Relaxed crystal structures

Ni2MoO5 (I41/amd), relaxed in r2SCAN:
{"group": "I4_1/amd", "origin": 2, "cell": {"a": 5.62, "c": 12.638}, "sites": [["Ni", "8c", 0, 0, 0], ["Mo", "4b", 0, 0.25, 0.375], ["O", "4a", 0, 0.75, 0.125], ["O", "16h", 0, 0.5126, 0.2981]]}

MnMoO4 (Pnma), relaxed in r2SCAN:
{"group": "Pnma", "cell": {"a": 9.747, "b": 6.641, "c": 5.189}, "sites": [["Mn", "4a", 0, 0, 0], ["Mo", "4c", 0.1853, 0.25, 0.4852], ["O", "4c", 0.1204, 0.25, 0.8097], ["O", "4c", 0.3692, 0.25, 0.4329], ["O", "8d", 0.1201, 0.0385, 0.3256]]}

MnMoO4 (Pnma), relaxed in HSE06:
{"group": "Pnma", "cell": {"a": 9.746, "b": 6.805, "c": 5.264}, "sites": [["Mn", "4a", 0, 0, 0], ["Mo", "4c", 0.1825, 0.25, 0.4822], ["O", "4c", 0.1197, 0.25, 0.7993], ["O", "4c", 0.3656, 0.25, 0.4433], ["O", "8d", 0.1191, 0.0455, 0.3252]]}

MnMo2O7 (C2/c), relaxed in r2SCAN:
{"group": "C2/c", "cell": {"a": 7.168, "b": 9.27, "c": 10.555, "beta": 114.9}, "sites": [["Mn", "4a", 0, 0, 0], ["Mo", "8f", 0.7502, 0.2017, 0.1778], ["O", "8f", 0.764, 0.0908, 0.0469], ["O", "8f", 0.5318, 0.3112, 0.1149], ["O", "8f", 0.7661, 0.0939, 0.317], ["O", "4e", 0, 0.3043, 0.25]]}

ScMo(BO3)2 (C2/c), relaxed in r2SCAN:
{"group": "C2/c", "cell": {"a": 11.554, "b": 9.552, "c": 7.496, "beta": 104.18}, "sites": [["Mo", "4a", 0, 0, 0], ["Mo", "4c", 0.25, 0.25, 0], ["Sc", "4b", 0, 0.5, 0], ["Sc", "4d", 0.25, 0.25, 0.5], ["B", "4e", 0, 0.2509, 0.25], ["B", "4e", 0, 0.7496, 0.25], ["B", "8f", 0.2492, 0, 0.7499], ["O", "4e", 0, 0.1065, 0.25], ["O", "4e", 0, 0.6059, 0.25], ["O", "8f", 0.2502, 0.8559, 0.7507], ["O", "8f", 0.0719, 0.3225, 0.3947], ["O", "8f", 0.0725, 0.8224, 0.3937], ["O", "8f", 0.322, 0.071, 0.895], ["O", "8f", 0.1779, 0.0733, 0.6064]]}

ScMo(BO3)2 (C2/c), relaxed in BEEF-vdW:
{"group": "C2/c", "cell": {"a": 11.703, "b": 9.63, "c": 7.581, "beta": 104.48}, "sites": [["Mo", "4a", 0, 0, 0], ["Mo", "4c", 0.25, 0.25, 0], ["Sc", "4b", 0, 0.5, 0], ["Sc", "4d", 0.25, 0.25, 0.5], ["B", "4e", 0, 0.2511, 0.25], ["B", "4e", 0, 0.7495, 0.25], ["B", "8f", 0.2493, 0, 0.7497], ["O", "4e", 0, 0.1069, 0.25], ["O", "4e", 0, 0.6061, 0.25], ["O", "8f", 0.2503, 0.8562, 0.7508], ["O", "8f", 0.0717, 0.3225, 0.3943], ["O", "8f", 0.0723, 0.8222, 0.3934], ["O", "8f", 0.3219, 0.0708, 0.8944], ["O", "8f", 0.1781, 0.0731, 0.6065]]}

InMo(BO3)2 (C2/c), relaxed in r2SCAN:
{"group": "C2/c", "cell": {"a": 11.642, "b": 9.625, "c": 7.554, "beta": 104.1}, "sites": [["Mo", "4a", 0, 0, 0], ["Mo", "4c", 0.25, 0.25, 0], ["In", "4b", 0, 0.5, 0], ["In", "4d", 0.25, 0.25, 0.5], ["B", "4e", 0, 0.2481, 0.25], ["B", "4e", 0, 0.7518, 0.25], ["B", "8f", 0.2483, 0, 0.7488], ["O", "4e", 0, 0.1048, 0.25], ["O", "4e", 0, 0.609, 0.25], ["O", "8f", 0.2509, 0.8571, 0.7473], ["O", "8f", 0.0711, 0.3202, 0.3921], ["O", "8f", 0.0719, 0.8227, 0.394], ["O", "8f", 0.3189, 0.0721, 0.8923], ["O", "8f", 0.1761, 0.0709, 0.6065]]}

MnMoO4 (Cmcm), relaxed in r2SCAN:
{"group": "Cmcm", "cell": {"a": 5.84, "b": 8.69, "c": 6.537}, "sites": [["Mn", "4a", 0, 0, 0], ["Mo", "4c", 0, 0.3563, 0.25], ["O", "8f", 0, 0.2377, 0.0344], ["O", "8g", 0.2548, 0.4742, 0.25]]}

MnMoTeO6 (P21212), relaxed in r2SCAN:
{"group": "P2_12_12", "cell": {"a": 5.105, "b": 5.309, "c": 9.023}, "sites": [["Mn", "2a", 0, 0, 0.025], ["Te", "2b", 0, 0.5, 0.2487], ["Mo", "2b", 0, 0.5, 0.6893], ["O", "4c", 0.2145, 0.3267, 0.1106], ["O", "4c", 0.2465, 0.8173, 0.2077], ["O", "4c", 0.3412, 0.2067, 0.4249]]}
